Relaxed crystal structures

ZnFe2GeN4 (Pmn21), relaxed in r2SCAN:
{"group": "Pmn2_1", "cell": {"a": 6.369, "b": 5.496, "c": 5.196}, "sites": [["Fe", "4b", 0.2499, 0.3333, 0], ["Zn", "2a", 0, 0.835, -0.0004], ["Ge", "2a", 0, 0.1698, 0.4992], ["N", "4b", 0.2351, 0.3322, 0.3733], ["N", "2a", 0, 0.8465, 0.3932], ["N", "2a", 0, 0.1834, 0.8592]]}

ZnFe2GeN4 (I-42m), relaxed in r2SCAN:
{"group": "I-42m", "cell": {"a": 4.503, "c": 8.915}, "sites": [["Zn", "2a", 0, 0, 0], ["Ge", "2b", 0, 0, 0.5], ["Fe", "4d", 0, 0.5, 0.25], ["N", "8i", 0.266, 0.266, 0.1255]]}

ZnFe2GeN4 (I-4), relaxed in r2SCAN:
{"group": "I-4", "cell": {"a": 4.493, "c": 8.943}, "sites": [["Fe", "2a", 0, 0, 0], ["Ge", "2b", 0, 0, 0.5], ["Fe", "2c", 0, 0.5, 0.25], ["Zn", "2d", 0, 0.5, 0.75], ["N", "8g", 0.2498, 0.2659, 0.1185]]}

ZnFe2GeN4 (P2221), relaxed in r2SCAN:
{"group": "P222_1", "cell": {"a": 43.923, "b": 4.514, "c": 4.501}, "sites": [["Zn", "2a", 0.9749, 0, 0], ["Ge", "2b", 0.0252, 0.5, 0], ["Zn", "2b", 0.9245, 0.5, 0], ["Ge", "2a", 0.0754, 0, 0], ["Zn", "2b", 0.1257, 0.5, 0], ["Ge", "2a", 0.8742, 0, 0], ["Zn", "2a", 0.1757, 0, 0], ["Ge", "2b", 0.8238, 0.5, 0], ["Zn", "2a", 0.7735, 0, 0], ["Ge", "2b", 0.2264, 0.5, 0], ["Fe", "2a", 0.2773, 0, 0], ["Fe", "2b", 0.7231, 0.5, 0], ["Fe", "2a", 0.6732, 0, 0], ["Fe", "2b", 0.3264, 0.5, 0], ["Fe", "2a", 0.3762, 0, 0], ["Fe", "2b", 0.6239, 0.5, 0], ["Fe", "2a", 0.5743, 0, 0], ["Fe", "2b", 0.4257, 0.5, 0], ["Fe", "2a", 0.4752, 0, 0], ["Fe", "2b", 0.5248, 0.5, 0], ["N", "2c", 0, 0.2817, 0.25], ["N", "4e", 0.0503, 0.2501, 0.7815], ["N", "4e", 0.1006, 0.2181, 0.2499], ["N", "4e", 0.1509, 0.2509, 0.7177], ["N", "4e", 0.2011, 0.2786, 0.2475], ["N", "4e", 0.2517, 0.2619, 0.7674], ["N", "4e", 0.3018, 0.2486, 0.2535], ["N", "4e", 0.3514, 0.2506, 0.7509], ["N", "4e", 0.4009, 0.2499, 0.2501], ["N", "4e", 0.4505, 0.25, 0.75], ["N", "2d", 0.5, 0.25, 0.25]]}

ZnFe2GeN4 (Pc), relaxed in r2SCAN:
{"group": "Pc", "cell": {"a": 25.832, "b": 6.367, "c": 5.441, "beta": 90.32}, "sites": [["Zn", "2a", 0, 0.8775, 0], ["Ge", "2a", 0.0007, 0.3718, -0.0101], ["Zn", "2a", 0.1015, 0.3739, 0.3356], ["Ge", "2a", 0.101, 0.8749, 0.3421], ["Zn", "2a", 0.2019, 0.8754, 0.0067], ["Ge", "2a", 0.2019, 0.3752, -0.0014], ["Zn", "2a", 0.3019, 0.3739, 0.3407], ["Ge", "2a", 0.303, 0.8747, 0.3483], ["Zn", "2a", 0.4036, 0.8756, 0.0107], ["Ge", "2a", 0.4029, 0.3791, 0.0059], ["Fe", "2a", 0.5047, 0.8818, 0.6713], ["Fe", "2a", 0.504, 0.3779, 0.6649], ["Fe", "2a", 0.6031, 0.8743, 0.3346], ["Fe", "2a", 0.6029, 0.374, 0.3363], ["Fe", "2a", 0.7018, 0.8751, 0.001], ["Fe", "2a", 0.7017, 0.375, 0.0015], ["Fe", "2a", 0.8007, 0.8749, 0.6663], ["Fe", "2a", 0.8003, 0.3744, 0.6664], ["Fe", "2a", 0.8988, 0.8726, 0.3331], ["Fe", "2a", 0.8993, 0.3756, 0.3296], ["N", "2a", 0.0794, 0.8896, 0.0163], ["N", "2a", 0.0729, 0.3625, 0.9865], ["N", "2a", 0.1803, 0.3894, 0.3232], ["N", "2a", 0.1731, 0.8603, 0.3542], ["N", "2a", 0.2809, 0.8909, 0.0234], ["N", "2a", 0.2739, 0.3604, 0.9905], ["N", "2a", 0.3803, 0.3885, 0.3285], ["N", "2a", 0.3753, 0.8587, 0.3597], ["N", "2a", 0.4816, 0.8793, 0.0101], ["N", "2a", 0.4756, 0.375, 0.0035], ["N", "2a", 0.5795, 0.8753, 0.6698], ["N", "2a", 0.5785, 0.3764, 0.6701], ["N", "2a", 0.6776, 0.8749, 0.3354], ["N", "2a", 0.6775, 0.3751, 0.3361], ["N", "2a", 0.7763, 0.8757, 0.0006], ["N", "2a", 0.7763, 0.3754, 0.001], ["N", "2a", 0.8753, 0.8743, 0.6704], ["N", "2a", 0.8749, 0.3763, 0.6621], ["N", "2a", 0.9775, 0.3898, 0.3162], ["N", "2a", 0.9733, 0.8614, 0.3439]]}

ZnFe2GeN4 (Pc), relaxed in r2SCAN:
{"group": "Pn", "cell": {"a": 6.372, "b": 27.175, "c": 5.191, "beta": 89.97}, "sites": [["Ge", "2a", -0.0083, 0.0348, 0.5006], ["Zn", "2a", 0.4902, 0.0332, 0.5001], ["Zn", "2a", 0.2415, 0.0669, 0.0004], ["Ge", "2a", 0.7403, 0.066, 0.0007], ["Ge", "2a", 0.2404, 0.1352, 0.5013], ["Zn", "2a", 0.7408, 0.1335, 0.5006], ["Zn", "2a", -0.0089, 0.1679, 0.0011], ["Ge", "2a", 0.4897, 0.1665, 0.0003], ["Ge", "2a", 0, 0.2355, 0.5], ["Zn", "2a", 0.4975, 0.2343, 0.4993], ["Fe", "2a", 0.2491, 0.2688, -0.0017], ["Fe", "2a", 0.7492, 0.2686, -0.0013], ["Fe", "2a", 0.25, 0.3359, 0.4912], ["Fe", "2a", 0.7516, 0.3353, 0.4899], ["Fe", "2a", -0.0026, 0.3677, -0.0112], ["Fe", "2a", 0.4982, 0.3677, -0.0107], ["Fe", "2a", -0.0035, 0.4346, 0.49], ["Fe", "2a", 0.4968, 0.434, 0.489], ["Fe", "2a", 0.2507, 0.4668, -0.0107], ["Fe", "2a", 0.7504, 0.4669, -0.0106], ["N", "2a", 0.9758, 0.0369, 0.8587], ["N", "2a", 0.5064, 0.0304, 0.8922], ["N", "2a", 0.2263, 0.0701, 0.3921], ["N", "2a", 0.7554, 0.0635, 0.3588], ["N", "2a", 0.2554, 0.1365, 0.8595], ["N", "2a", 0.7261, 0.1315, 0.8928], ["N", "2a", 0.0039, 0.17, 0.3933], ["N", "2a", 0.4771, 0.1641, 0.3591], ["N", "2a", -0.0011, 0.2379, 0.8601], ["N", "2a", 0.5009, 0.2319, 0.8924], ["N", "2a", 0.2338, 0.2683, 0.3712], ["N", "2a", 0.7623, 0.2666, 0.3722], ["N", "2a", 0.25, 0.3354, 0.8645], ["N", "2a", 0.7483, 0.3352, 0.8631], ["N", "2a", -0.0016, 0.3679, 0.3635], ["N", "2a", 0.4999, 0.3668, 0.3626], ["N", "2a", -0.0008, 0.4348, 0.8637], ["N", "2a", 0.4994, 0.4348, 0.8628], ["N", "2a", 0.2484, 0.4662, 0.3631], ["N", "2a", 0.7474, 0.4663, 0.363]]}

ZnFe2GeN4 (Pc), relaxed in r2SCAN:
{"group": "Pn", "cell": {"a": 6.357, "b": 5.5, "c": 5.197, "beta": 89.85}, "sites": [["Zn", "2a", 0, 0.8339, 0], ["Fe", "2a", 0.5003, 0.8295, 0.0014], ["Ge", "2a", 0.2502, 0.3333, -0.0002], ["Fe", "2a", 0.7486, 0.3351, 0], ["N", "2a", 0.991, 0.8332, 0.3928], ["N", "2a", 0.5082, 0.817, 0.3746], ["N", "2a", 0.242, 0.3379, 0.3599], ["N", "2a", 0.7578, 0.3504, 0.3723]]}

ZnGeN2 (I-42d), no spin, relaxed in r2SCAN:
{"group": "I-42d", "cell": {"a": 4.552, "c": 8.742}, "sites": [["Zn", "4a", 0, 0, 0], ["Ge", "4b", 0, 0, 0.5], ["N", "8d", 0.2823, 0.25, 0.125]]}

ZnFe2GeN4 (I212121), relaxed in r2SCAN:
{"group": "I2_12_12_1", "cell": {"a": 4.486, "b": 4.526, "c": 35.226}, "sites": [["Zn", "4c", 0, 0.25, 0.1558], ["Zn", "4c", 0, 0.25, 0.781], ["Fe", "4c", 0, 0.25, 0.0307], ["Fe", "4c", 0, 0.25, 0.4072], ["Fe", "4c", 0, 0.25, 0.5311], ["Fe", "4c", 0, 0.25, 0.9076], ["Ge", "4c", 0, 0.25, 0.2815], ["Ge", "4c", 0, 0.25, 0.6558], ["N", "4a", 0.7828, 0, 0.25], ["N", "4b", 0.25, 0.5012, 0], ["N", "8d", 0.2328, 0.4881, 0.6244], ["N", "8d", 0.2474, 0.0289, 0.6874], ["N", "8d", 0.2467, -0.0014, 0.4382]]}
